Relaxed structures from a DFT study of interstitial H at the triple Shockley stacking fault (5,3) on (0001) in SiC (P63mc); 4H polytype

They can include metastable forms, forms that only their symmetry keeps from distorting, and reference structures, such as a clean host or a free molecule. Many lattices were held, and may come from another functional. Learned potentials proposed many of the starting structures, and made any amorphous part.

A periodic cell with the fault and a point defect at one site (144 C, 1 H and 144 Si atoms, charge +1), relaxed in r2SCAN:
289
Lattice="9.2277 -5.3276 0 0 10.6552 0 -1.538 -0.8879 30.1988" pbc="T T T"
Si 4.616 -2.666 0.006
Si 7.692 -2.666 0.006
Si 0.002 -0.002 0.006
Si 3.078 -0.002 0.006
Si 6.154 -0.002 0.006
Si 1.54 2.662 0.006
Si 4.616 2.661 0.006
Si 7.692 2.661 0.006
Si 0.002 5.325 0.006
Si 3.078 5.325 0.006
Si 6.154 5.325 0.006
Si 1.54 7.989 0.006
C 4.617 -2.666 1.9
C 7.693 -2.667 1.9
C 0.003 -0.003 1.9
C 3.079 -0.003 1.9
C 6.155 -0.003 1.9
C 1.541 2.661 1.9
C 4.617 2.661 1.9
C 7.693 2.661 1.9
C 0.003 5.325 1.9
C 3.079 5.325 1.9
C 6.155 5.325 1.9
C 1.541 7.989 1.9
Si 6.155 -3.554 2.521
Si 1.541 -0.891 2.521
Si 4.616 -0.891 2.521
Si 7.693 -0.891 2.521
Si 0.003 1.773 2.521
Si 3.079 1.773 2.521
Si 6.154 1.773 2.521
Si 1.541 4.437 2.521
Si 4.616 4.437 2.521
Si 7.692 4.437 2.521
Si 0.003 7.101 2.521
Si 3.078 7.101 2.521
C 6.154 -3.555 4.411
C 1.54 -0.891 4.411
C 4.616 -0.891 4.411
C 7.692 -0.892 4.411
C 0.003 1.773 4.411
C 3.078 1.773 4.411
C 6.154 1.773 4.411
C 1.54 4.436 4.411
C 4.616 4.436 4.411
C 7.692 4.436 4.411
C 0.002 7.1 4.411
C 3.078 7.1 4.411
Si 7.692 -4.443 5.037
Si 3.078 -1.779 5.037
Si 6.153 -1.779 5.038
Si 1.54 0.885 5.038
Si 4.616 0.885 5.038
Si 7.692 0.884 5.037
Si 0.002 3.548 5.038
Si 3.078 3.548 5.038
Si 6.154 3.548 5.037
Si 1.54 6.211 5.038
Si 4.616 6.212 5.037
Si 0.002 8.876 5.037
C 7.691 -4.444 6.935
C 3.077 -1.78 6.935
C 6.152 -1.779 6.935
C 1.539 0.884 6.936
C 4.614 0.884 6.935
C 7.691 0.884 6.934
C 0.001 3.547 6.936
C 3.077 3.547 6.936
C 6.154 3.548 6.935
C 1.539 6.209 6.936
C 4.615 6.211 6.934
C 0.002 8.875 6.935
Si 6.153 -3.556 7.551
Si 1.539 -0.892 7.552
Si 4.613 -0.891 7.554
Si 7.69 -0.892 7.552
Si 0.001 1.772 7.553
Si 3.077 1.772 7.554
Si 6.153 1.772 7.552
Si 1.539 4.433 7.555
Si 4.615 4.436 7.552
Si 7.692 4.436 7.552
Si 0.001 7.099 7.551
Si 3.077 7.098 7.551
C 6.153 -3.555 9.444
C 1.538 -0.892 9.449
C 7.689 -0.891 9.445
C 0 1.772 9.45
C 6.152 1.772 9.444
C 4.615 4.436 9.445
C 7.691 4.436 9.448
C 0.001 7.099 9.444
C 3.077 7.099 9.444
C 4.612 -0.891 9.45
C 3.076 1.772 9.451
C 1.538 4.432 9.452
Si 4.615 -2.669 10.063
Si 7.688 -2.666 10.064
Si 0 -0.004 10.064
Si 3.074 -0.003 10.068
Si 6.152 -0.003 10.065
Si 1.538 2.656 10.071
Si 4.616 2.662 10.066
Si 7.69 2.659 10.063
Si -0.001 5.325 10.064
Si 3.077 5.324 10.065
Si 6.152 5.325 10.064
Si 1.539 7.985 10.062
C 4.617 -2.668 11.956
C 7.689 -2.665 11.958
C -0.003 -0.006 11.972
C 3.072 -0.003 11.98
C 6.151 -0.002 11.958
C 1.538 2.65 11.986
C 4.616 2.662 11.96
C 7.689 2.659 11.956
C 0.001 5.326 11.957
C 3.077 5.324 11.958
C 6.152 5.325 11.957
C 1.54 7.986 11.957
Si 7.681 -4.438 12.577
Si 3.081 -1.79 12.572
Si 6.151 -1.776 12.581
Si 1.528 0.87 12.558
Si 4.622 0.89 12.582
Si 7.69 0.885 12.58
Si -0.007 3.557 12.577
Si 3.084 3.553 12.582
Si 6.155 3.551 12.581
Si 1.54 6.21 12.58
Si 4.615 6.212 12.58
Si -0.002 8.865 12.572
C 7.684 -4.436 14.468
C 3.1 -1.794 14.463
C 6.153 -1.773 14.472
C 1.551 0.917 14.524
C 4.629 0.891 14.471
C 7.69 0.892 14.471
C -0.005 3.581 14.466
C 3.088 3.569 14.471
C 6.16 3.556 14.472
C 1.542 6.215 14.472
C 4.621 6.215 14.47
C -0.005 8.867 14.464
Si 6.143 -3.545 15.105
Si 1.554 -1.032 15.095
Si 4.625 -0.885 15.107
Si 7.68 -0.872 15.106
Si 3.151 1.826 15.106
Si 6.165 1.783 15.105
Si -0.086 1.851 15.097
Si 1.544 4.448 15.107
Si 4.629 4.449 15.105
Si 7.691 4.442 15.107
Si -0.001 7.087 15.105
Si 3.087 7.083 15.106
H 1.393 0.699 15.604
C 6.154 -3.551 16.987
C 1.542 -0.894 16.973
C 4.62 -0.888 16.986
C 7.692 -0.886 16.987
C -0.001 1.78 16.976
C 3.082 1.779 16.983
C 6.156 1.777 16.988
C 1.541 4.443 16.987
C 4.618 4.441 16.988
C 7.691 4.439 16.986
C 0.002 7.103 16.987
C 3.08 7.102 16.987
Si 4.617 -2.664 17.627
Si 7.685 -2.658 17.63
Si -0.009 -0.005 17.626
Si 3.09 -0.003 17.625
Si 6.156 0.003 17.628
Si 1.542 2.674 17.625
Si 4.623 2.668 17.631
Si 7.692 2.662 17.627
Si 0.002 5.328 17.627
Si 3.081 5.327 17.628
Si 6.153 5.329 17.627
Si 1.541 7.979 17.631
C 4.617 -2.664 19.512
C 7.693 -2.663 19.512
C 0.004 0.001 19.506
C 3.078 0 19.507
C 6.154 0.001 19.512
C 1.54 2.664 19.508
C 4.617 2.664 19.513
C 7.693 2.664 19.512
C 0.003 5.328 19.512
C 3.079 5.328 19.512
C 6.155 5.328 19.512
C 1.541 7.992 19.512
Si 6.154 -3.552 20.145
Si 1.541 -0.888 20.142
Si 4.618 -0.888 20.143
Si 7.692 -0.887 20.145
Si 0.003 1.777 20.142
Si 3.079 1.776 20.142
Si 6.155 1.776 20.145
Si 1.541 4.441 20.143
Si 4.617 4.44 20.145
Si 7.692 4.439 20.143
Si 0.002 7.103 20.145
Si 3.08 7.103 20.145
C 6.154 -3.552 22.024
C 1.54 -0.888 22.022
C 4.615 -0.888 22.023
C 7.692 -0.888 22.024
C 0.002 1.775 22.022
C 3.077 1.775 22.022
C 6.154 1.776 22.024
C 1.54 4.438 22.023
C 4.616 4.439 22.024
C 7.693 4.44 22.023
C 0.002 7.103 22.024
C 3.078 7.103 22.024
Si 7.692 -4.44 22.655
Si 3.078 -1.776 22.655
Si 6.153 -1.776 22.655
Si 1.54 0.887 22.655
Si 4.616 0.888 22.655
Si 7.692 0.887 22.656
Si 0.002 3.551 22.655
Si 3.078 3.551 22.655
Si 6.154 3.551 22.655
Si 1.54 6.215 22.655
Si 4.616 6.215 22.656
Si 0.002 8.879 22.655
C 7.692 -4.441 24.537
C 3.078 -1.777 24.537
C 6.153 -1.777 24.537
C 1.54 0.887 24.536
C 4.616 0.887 24.537
C 7.692 0.887 24.537
C 0.002 3.551 24.537
C 3.078 3.551 24.537
C 6.154 3.551 24.537
C 1.54 6.214 24.537
C 4.616 6.215 24.537
C 0.002 8.879 24.537
Si 4.616 -2.665 25.172
Si 7.692 -2.665 25.172
Si 0.002 -0.001 25.172
Si 3.078 -0.001 25.172
Si 6.154 -0.001 25.172
Si 1.54 2.663 25.172
Si 4.616 2.663 25.172
Si 7.692 2.663 25.172
Si 0.002 5.326 25.172
Si 3.078 5.326 25.172
Si 6.154 5.327 25.172
Si 1.54 7.99 25.172
C 4.616 -2.665 27.062
C 7.692 -2.665 27.062
C 0.002 -0.001 27.062
C 3.078 -0.001 27.062
C 6.154 -0.001 27.062
C 1.54 2.662 27.062
C 4.616 2.662 27.062
C 7.692 2.662 27.062
C 0.002 5.326 27.062
C 3.078 5.326 27.062
C 6.154 5.326 27.062
C 1.54 7.99 27.062
Si 7.692 -4.441 27.688
Si 3.078 -1.777 27.688
Si 6.154 -1.777 27.688
Si 1.54 0.886 27.688
Si 4.616 0.886 27.688
Si 7.692 0.886 27.688
Si 0.002 3.55 27.688
Si 3.078 3.55 27.688
Si 6.154 3.55 27.688
Si 1.54 6.214 27.688
Si 4.616 6.214 27.688
Si 0.002 8.878 27.688
C 7.692 -4.442 29.574
C 3.078 -1.778 29.574
C 6.154 -1.778 29.574
C 1.54 0.886 29.574
C 4.616 0.886 29.574
C 7.692 0.886 29.574
C 0.002 3.55 29.574
C 3.078 3.549 29.574
C 6.154 3.55 29.574
C 1.54 6.213 29.574
C 4.616 6.213 29.574
C 0.002 8.877 29.574

A periodic cell with the fault and a point defect at one site (144 C, 1 H and 144 Si atoms, charge +1), relaxed in r2SCAN:
289
Lattice="9.2277 -5.3276 0 0 10.6552 0 -1.538 -0.8879 30.1988" pbc="T T T"
Si 4.616 -2.666 0.009
Si 7.691 -2.666 0.009
Si 0.001 -0.002 0.009
Si 3.077 -0.002 0.009
Si 6.153 -0.002 0.009
Si 1.539 2.662 0.009
Si 4.615 2.662 0.009
Si 7.691 2.662 0.009
Si 0.001 5.326 0.009
Si 3.077 5.326 0.009
Si 6.153 5.326 0.009
Si 1.539 7.99 0.009
C 4.615 -2.667 1.9
C 7.691 -2.667 1.9
C 0.001 -0.003 1.9
C 3.077 -0.004 1.9
C 6.153 -0.003 1.9
C 1.539 2.66 1.9
C 4.615 2.66 1.9
C 7.691 2.66 1.9
C 0.001 5.324 1.9
C 3.077 5.324 1.9
C 6.153 5.324 1.9
C 1.539 7.988 1.9
Si 6.153 -3.556 2.523
Si 1.539 -0.892 2.523
Si 4.615 -0.892 2.523
Si 7.691 -0.892 2.523
Si 0.001 1.772 2.523
Si 3.077 1.772 2.523
Si 6.153 1.772 2.523
Si 1.539 4.436 2.523
Si 4.615 4.436 2.523
Si 7.691 4.436 2.523
Si 0.001 7.1 2.523
Si 3.077 7.1 2.523
C 6.152 -3.557 4.41
C 1.538 -0.893 4.41
C 4.615 -0.893 4.41
C 7.69 -0.893 4.41
C 0 1.771 4.41
C 3.076 1.771 4.41
C 6.152 1.77 4.41
C 1.539 4.435 4.41
C 4.614 4.435 4.41
C 7.69 4.434 4.41
C 0.001 7.098 4.41
C 3.076 7.098 4.41
Si 7.69 -4.445 5.038
Si 3.076 -1.782 5.038
Si 6.152 -1.782 5.038
Si 1.538 0.882 5.037
Si 4.614 0.882 5.038
Si 7.69 0.882 5.038
Si 0.001 3.546 5.037
Si 3.076 3.546 5.038
Si 6.152 3.546 5.037
Si 1.538 6.21 5.038
Si 4.614 6.21 5.038
Si 0 8.873 5.038
C 7.689 -4.447 6.933
C 3.075 -1.783 6.933
C 6.152 -1.783 6.933
C 1.537 0.88 6.933
C 4.613 0.88 6.933
C 7.689 0.881 6.933
C 0 3.545 6.933
C 3.076 3.545 6.933
C 6.151 3.545 6.932
C 1.537 6.209 6.933
C 4.613 6.209 6.933
C -0.001 8.872 6.933
Si 6.151 -3.559 7.552
Si 1.537 -0.896 7.551
Si 4.613 -0.896 7.551
Si 7.69 -0.895 7.552
Si -0.001 1.769 7.551
Si 3.075 1.768 7.551
Si 6.151 1.768 7.551
Si 1.538 4.433 7.551
Si 4.613 4.433 7.551
Si 7.688 4.432 7.551
Si -0.001 7.096 7.552
Si 3.075 7.096 7.552
C 6.15 -3.559 9.445
C 1.536 -0.897 9.443
C 4.613 -0.897 9.444
C 7.69 -0.896 9.444
C -0.002 1.768 9.443
C 3.075 1.768 9.443
C 6.151 1.767 9.443
C 1.537 4.432 9.444
C 4.613 4.432 9.444
C 7.687 4.431 9.443
C -0.002 7.095 9.445
C 3.074 7.096 9.445
Si 4.613 -2.673 10.065
Si 7.689 -2.672 10.064
Si -0.004 -0.009 10.06
Si 3.074 -0.01 10.059
Si 6.153 -0.009 10.061
Si 1.536 2.656 10.06
Si 4.614 2.656 10.06
Si 7.688 2.655 10.064
Si -0.001 5.32 10.065
Si 3.075 5.32 10.063
Si 6.15 5.32 10.065
Si 1.536 7.983 10.064
C 4.613 -2.673 11.96
C 7.69 -2.673 11.958
C -0.007 -0.012 11.954
C 3.075 -0.01 11.956
C 6.156 -0.012 11.956
C 1.536 2.655 11.956
C 4.615 2.654 11.956
C 7.688 2.655 11.959
C -0.001 5.319 11.96
C 3.075 5.32 11.959
C 6.151 5.319 11.96
C 1.537 7.982 11.959
Si 7.687 -4.447 12.58
Si 3.075 -1.788 12.578
Si 6.153 -1.788 12.579
Si 1.528 0.874 12.555
Si 4.621 0.874 12.557
Si 7.69 0.88 12.581
Si -0.003 3.544 12.578
Si 3.076 3.546 12.563
Si 6.154 3.544 12.578
Si 1.536 6.207 12.581
Si 4.614 6.207 12.58
Si -0.002 8.868 12.578
C 7.69 -4.448 14.475
C 3.076 -1.788 14.473
C 6.154 -1.787 14.473
C 1.517 0.863 14.459
C 4.626 0.866 14.463
C 7.688 0.88 14.477
C -0.002 3.544 14.473
C 3.076 3.53 14.472
C 6.155 3.543 14.474
C 1.539 6.204 14.476
C 4.613 6.204 14.476
C -0.002 8.868 14.473
Si 3.067 1.711 14.945
Si 6.152 -3.56 15.1
Si 1.534 -0.912 15.092
Si 4.619 -0.911 15.092
Si 7.688 -0.894 15.101
Si -0.01 1.775 15.1
Si 6.159 1.775 15.1
Si 1.527 4.433 15.097
Si 4.628 4.433 15.096
Si 7.693 4.433 15.101
Si 0 7.095 15.1
Si 3.076 7.092 15.101
H 3.183 2.742 16.389
C 6.15 -3.549 16.988
C 1.545 -0.874 16.98
C 4.619 -0.879 16.98
C 7.693 -0.888 16.99
C -0.007 1.774 16.991
C 3.072 1.831 17.018
C 6.162 1.773 16.993
C 1.539 4.434 16.994
C 4.619 4.431 16.997
C 7.693 4.439 16.99
C 0.007 7.108 16.989
C 3.079 7.101 16.989
Si 4.614 -2.665 17.626
Si 7.682 -2.661 17.629
Si -0.003 0.001 17.628
Si 3.087 -0.025 17.611
Si 6.163 -0.002 17.629
Si 7.704 2.667 17.63
Si 0 5.335 17.628
Si 3.078 5.33 17.636
Si 6.159 5.335 17.628
Si 1.545 7.993 17.626
Si 1.471 2.684 17.678
Si 4.697 2.684 17.697
C 4.615 -2.656 19.513
C 7.691 -2.66 19.517
C 0.001 0.005 19.515
C 3.08 0.021 19.491
C 6.157 0.004 19.516
C 1.532 2.67 19.538
C 4.627 2.671 19.547
C 7.695 2.668 19.518
C 0.004 5.333 19.516
C 3.079 5.33 19.521
C 6.154 5.333 19.517
C 1.543 7.999 19.513
Si 6.153 -3.545 20.148
Si 1.538 -0.88 20.141
Si 4.62 -0.881 20.142
Si 7.695 -0.884 20.149
Si 7.692 4.444 20.149
Si 0.006 7.109 20.149
Si 3.079 7.11 20.149
Si -0.008 1.776 20.16
Si 3.077 1.784 20.156
Si 6.168 1.774 20.164
Si 1.538 4.452 20.159
Si 4.62 4.455 20.162
C 6.153 -3.547 22.028
C 1.543 -0.882 22.021
C 4.614 -0.881 22.022
C 7.693 -0.884 22.028
C -0.001 1.778 22.034
C 3.078 1.779 22.03
C 6.158 1.778 22.036
C 1.54 4.445 22.034
C 4.617 4.446 22.036
C 7.692 4.444 22.028
C 0.004 7.108 22.028
C 3.078 7.108 22.028
Si 7.689 -4.437 22.664
Si 3.078 -1.771 22.659
Si 6.154 -1.771 22.659
Si 1.539 0.891 22.663
Si 4.617 0.891 22.663
Si 7.696 0.891 22.665
Si 0.001 3.555 22.664
Si 3.078 3.557 22.665
Si 6.156 3.556 22.665
Si 1.541 6.221 22.664
Si 4.616 6.222 22.664
Si 0.004 8.884 22.659
C 7.691 -4.437 24.543
C 3.078 -1.772 24.539
C 6.153 -1.772 24.539
C 1.54 0.89 24.542
C 4.617 0.89 24.542
C 7.694 0.89 24.543
C 0.002 3.554 24.543
C 3.078 3.554 24.543
C 6.155 3.555 24.544
C 1.541 6.219 24.543
C 4.616 6.219 24.543
C 0.004 8.883 24.539
Si 4.616 -2.66 25.177
Si 7.691 -2.661 25.177
Si 0.002 0.003 25.177
Si 3.079 0.002 25.178
Si 6.155 0.002 25.178
Si 1.54 2.666 25.178
Si 4.617 2.666 25.178
Si 7.693 2.667 25.177
Si 0.003 5.33 25.179
Si 3.078 5.33 25.178
Si 6.154 5.331 25.179
Si 1.541 7.995 25.177
C 4.616 -2.663 27.065
C 7.691 -2.663 27.065
C 0.002 0.001 27.065
C 3.078 0 27.065
C 6.154 0.001 27.065
C 1.54 2.664 27.066
C 4.616 2.664 27.065
C 7.692 2.665 27.065
C 0.002 5.328 27.066
C 3.078 5.328 27.066
C 6.153 5.328 27.066
C 1.54 7.993 27.065
Si 7.691 -4.439 27.692
Si 3.078 -1.776 27.693
Si 6.153 -1.775 27.692
Si 1.54 0.888 27.692
Si 4.616 0.888 27.693
Si 7.692 0.888 27.692
Si 0.002 3.552 27.693
Si 3.078 3.552 27.693
Si 6.154 3.552 27.692
Si 1.54 6.216 27.693
Si 4.615 6.216 27.692
Si 0.002 8.88 27.692
C 7.691 -4.441 29.575
C 3.077 -1.777 29.576
C 6.153 -1.777 29.576
C 1.539 0.886 29.576
C 4.615 0.886 29.576
C 7.691 0.886 29.576
C 6.153 3.55 29.576
C 0.001 3.55 29.576
C 3.077 3.55 29.576
C 1.54 6.214 29.576
C 4.616 6.214 29.576
C 0.002 8.878 29.576

A periodic cell with the fault and a point defect at one site (144 C, 1 H and 144 Si atoms, charge +1), relaxed in r2SCAN:
289
Lattice="9.2277 -5.3276 0 0 10.6552 0 -1.538 -0.8879 30.1988" pbc="T T T"
Si 6.148 0 -0.002
Si 9.223 -0.002 0
Si 4.611 2.661 0
Si 3.075 5.324 -0.002
Si 4.61 7.989 -0.001
H 0.958 0.625 1.747
C 4.612 -2.663 1.897
C 7.663 -2.645 1.893
C 0.039 0.008 1.853
C 3.067 -0.01 1.902
C 6.15 0.013 1.896
C 1.524 2.662 1.904
C 4.613 2.663 1.897
C 7.706 2.684 1.895
C -0.002 5.326 1.897
C 3.086 5.32 1.896
C 6.171 5.333 1.895
C 1.543 7.958 1.892
Si 6.139 -3.547 2.531
Si 4.622 -0.887 2.529
Si 7.681 -0.866 2.529
Si 3.082 1.778 2.537
Si 6.153 1.785 2.527
Si 4.62 4.435 2.528
Si 7.673 4.436 2.548
Si 1.542 4.45 2.53
Si 0 7.093 2.53
Si 3.089 7.087 2.528
Si 1.602 -0.985 2.567
Si -0.056 1.896 2.582
C 6.151 -3.549 4.411
C 1.54 -0.895 4.419
C 4.616 -0.886 4.411
C 7.69 -0.884 4.411
C -0.005 1.781 4.425
C 3.078 1.777 4.413
C 6.156 1.78 4.409
C 1.54 4.441 4.412
C 4.619 4.441 4.409
C 7.704 4.449 4.41
C 0.002 7.103 4.412
C 3.079 7.102 4.411
Si 1.545 0.89 5.05
Si 6.152 3.552 5.049
Si 7.681 -4.434 5.06
Si 3.088 -1.782 5.058
Si 6.153 -1.773 5.052
Si 4.618 0.89 5.051
Si 7.69 0.891 5.052
Si 0.001 3.568 5.061
Si 3.079 3.555 5.051
Si 1.541 6.217 5.052
Si 4.615 6.215 5.052
Si 0.002 8.872 5.058
C 7.689 -4.439 6.94
C 3.077 -1.776 6.939
C 6.153 -1.775 6.937
C 1.537 0.887 6.933
C 4.615 0.889 6.936
C 7.69 0.889 6.937
C 0 3.553 6.941
C 3.077 3.553 6.936
C 6.155 3.554 6.934
C 1.538 6.217 6.937
C 4.614 6.216 6.937
C 0 8.879 6.938
Si 6.15 -3.55 7.571
Si 1.538 -0.888 7.57
Si 4.616 -0.887 7.57
Si 7.689 -0.886 7.571
Si 0 1.776 7.57
Si 3.077 1.777 7.567
Si 6.153 1.776 7.568
Si 1.54 4.442 7.571
Si 4.615 4.441 7.568
Si 7.69 4.44 7.571
Si 0 7.102 7.57
Si 3.076 7.102 7.57
C 6.151 -3.552 9.45
C 1.538 -0.888 9.448
C 4.613 -0.888 9.449
C 7.689 -0.888 9.45
C 0 1.776 9.448
C 3.075 1.776 9.447
C 6.151 1.776 9.448
C 1.538 4.44 9.449
C 4.614 4.439 9.448
C 7.689 4.439 9.449
C -0.001 7.104 9.449
C 3.076 7.103 9.449
Si 4.613 -2.664 10.081
Si 7.689 -2.664 10.081
Si 0 0 10.081
Si 3.076 0 10.081
Si 6.151 0 10.081
Si 1.538 2.664 10.081
Si 4.613 2.664 10.08
Si 7.689 2.663 10.081
Si 0 5.328 10.081
Si 3.076 5.328 10.081
Si 6.151 5.328 10.081
Si 1.537 7.991 10.081
C 4.613 -2.664 11.963
C 7.689 -2.664 11.963
C -0.001 0 11.962
C 3.075 0 11.962
C 6.151 0 11.963
C 1.537 2.663 11.962
C 4.612 2.663 11.962
C 7.688 2.663 11.963
C -0.001 5.327 11.963
C 3.075 5.328 11.963
C 6.151 5.327 11.962
C 1.537 7.991 11.963
Si 7.689 -4.44 12.592
Si 3.075 -1.776 12.592
Si 6.151 -1.776 12.592
Si 1.537 0.888 12.593
Si 4.612 0.888 12.592
Si 7.688 0.888 12.593
Si -0.001 3.552 12.593
Si 3.075 3.552 12.592
Si 6.15 3.551 12.592
Si 1.537 6.215 12.592
Si 4.613 6.215 12.593
Si -0.002 8.879 12.592
C 7.688 -4.44 14.476
C 3.075 -1.775 14.476
C 6.151 -1.776 14.476
C 1.537 0.888 14.476
C 4.612 0.888 14.476
C 7.688 0.888 14.476
C -0.001 3.552 14.476
C 3.074 3.552 14.476
C 6.15 3.552 14.476
C 1.536 6.216 14.476
C 4.612 6.216 14.476
C -0.002 8.88 14.476
Si 6.15 -3.552 15.103
Si 1.536 -0.888 15.103
Si 4.613 -0.888 15.103
Si 7.688 -0.888 15.103
Si -0.002 1.776 15.103
Si 3.074 1.776 15.103
Si 6.15 1.776 15.103
Si 1.536 4.44 15.103
Si 4.612 4.44 15.103
Si 7.688 4.44 15.103
Si -0.002 7.104 15.103
Si 3.074 7.104 15.103
C 6.15 -3.551 16.988
C 1.536 -0.888 16.988
C 4.612 -0.888 16.988
C 7.688 -0.888 16.989
C -0.002 1.776 16.988
C 3.074 1.776 16.988
C 6.15 1.776 16.988
C 1.536 4.44 16.988
C 4.612 4.44 16.988
C 7.688 4.44 16.988
C -0.002 7.104 16.989
C 3.074 7.104 16.988
Si 4.612 -2.664 17.618
Si 7.688 -2.664 17.618
Si -0.002 0 17.618
Si 3.074 0 17.618
Si 6.15 0 17.618
Si 1.536 2.664 17.618
Si 4.611 2.664 17.618
Si 7.687 2.664 17.618
Si -0.002 5.328 17.618
Si 3.074 5.328 17.618
Si 6.149 5.328 17.618
Si 1.536 7.992 17.618
C 4.61 -2.664 19.511
C 7.686 -2.664 19.511
C -0.003 0 19.511
C 3.073 0 19.511
C 6.148 0 19.511
C 1.535 2.663 19.511
C 4.61 2.663 19.511
C 7.686 2.663 19.511
C -0.003 5.327 19.511
C 3.072 5.327 19.511
C 6.148 5.327 19.51
C 1.535 7.991 19.511
Si 6.148 -3.552 20.132
Si 1.534 -0.888 20.132
Si 4.61 -0.888 20.132
Si 7.686 -0.888 20.132
Si -0.004 1.775 20.132
Si 3.072 1.775 20.133
Si 6.148 1.775 20.132
Si 1.534 4.439 20.132
Si 4.61 4.439 20.132
Si 7.686 4.439 20.132
Si -0.004 7.103 20.132
Si 3.072 7.103 20.132
C 6.146 -3.553 22.021
C 1.533 -0.889 22.022
C 4.608 -0.89 22.021
C 7.684 -0.889 22.021
C -0.006 1.774 22.022
C 3.071 1.774 22.022
C 6.146 1.774 22.022
C 1.532 4.438 22.021
C 4.608 4.438 22.021
C 7.684 4.438 22.021
C -0.005 7.102 22.022
C 3.07 7.102 22.021
Si 7.684 -4.441 22.642
Si 3.071 -1.777 22.643
Si 6.146 -1.777 22.643
Si 1.532 0.886 22.643
Si 4.608 0.886 22.643
Si 7.684 0.886 22.643
Si -0.006 3.55 22.643
Si 3.07 3.55 22.643
Si 6.146 3.55 22.642
Si 1.532 6.213 22.643
Si 4.608 6.214 22.642
Si -0.005 8.878 22.642
C 7.685 -4.441 24.534
C 3.071 -1.777 24.534
C 6.146 -1.777 24.534
C 1.533 0.886 24.535
C 4.608 0.886 24.535
C 7.685 0.886 24.534
C 3.07 3.55 24.534
C 6.146 3.55 24.534
C -0.005 3.55 24.535
C 1.533 6.213 24.534
C 4.608 6.214 24.534
C -0.005 8.878 24.534
Si 4.609 -2.666 25.159
Si 7.685 -2.665 25.158
Si -0.005 -0.001 25.158
Si 3.07 -0.002 25.16
Si 6.146 -0.002 25.159
Si 1.532 2.662 25.16
Si 4.607 2.661 25.156
Si 7.685 2.661 25.156
Si -0.005 5.326 25.159
Si 3.071 5.325 25.159
Si 6.146 5.326 25.156
Si 1.534 7.989 25.158
C 4.609 -2.666 27.059
C 7.685 -2.664 27.058
C -0.005 -0.003 27.058
C 3.07 -0.003 27.06
C 6.147 -0.002 27.059
C 1.532 2.661 27.061
C 4.606 2.659 27.054
C 7.685 2.66 27.055
C -0.004 5.326 27.059
C 3.072 5.324 27.058
C 6.146 5.325 27.056
C 1.536 7.987 27.056
Si 7.684 -4.439 27.666
Si 3.072 -1.779 27.676
Si 6.146 -1.777 27.676
Si 1.533 0.886 27.678
Si 4.609 0.885 27.676
Si 7.685 0.885 27.674
Si 3.071 3.549 27.676
Si 6.142 3.546 27.659
Si -0.005 3.55 27.676
Si 1.535 6.212 27.675
Si 4.608 6.214 27.674
Si -0.001 8.873 27.665
C 7.681 -4.444 29.567
C 3.072 -1.779 29.571
C 6.148 -1.777 29.57
C 1.532 0.885 29.577
C 4.611 0.886 29.571
C 7.686 0.885 29.57
C 3.073 3.548 29.571
C 6.135 3.541 29.555
C -0.005 3.55 29.572
C 1.536 6.211 29.569
C 4.609 6.213 29.57
C -0.004 8.871 29.563
Si 7.667 4.421 30.115
Si 6.143 -3.55 30.19
Si 1.537 -0.894 30.193
Si -0.006 1.778 30.192
Si 6.149 1.771 30.192
Si 4.608 4.439 30.192
Si -0.001 7.093 30.19
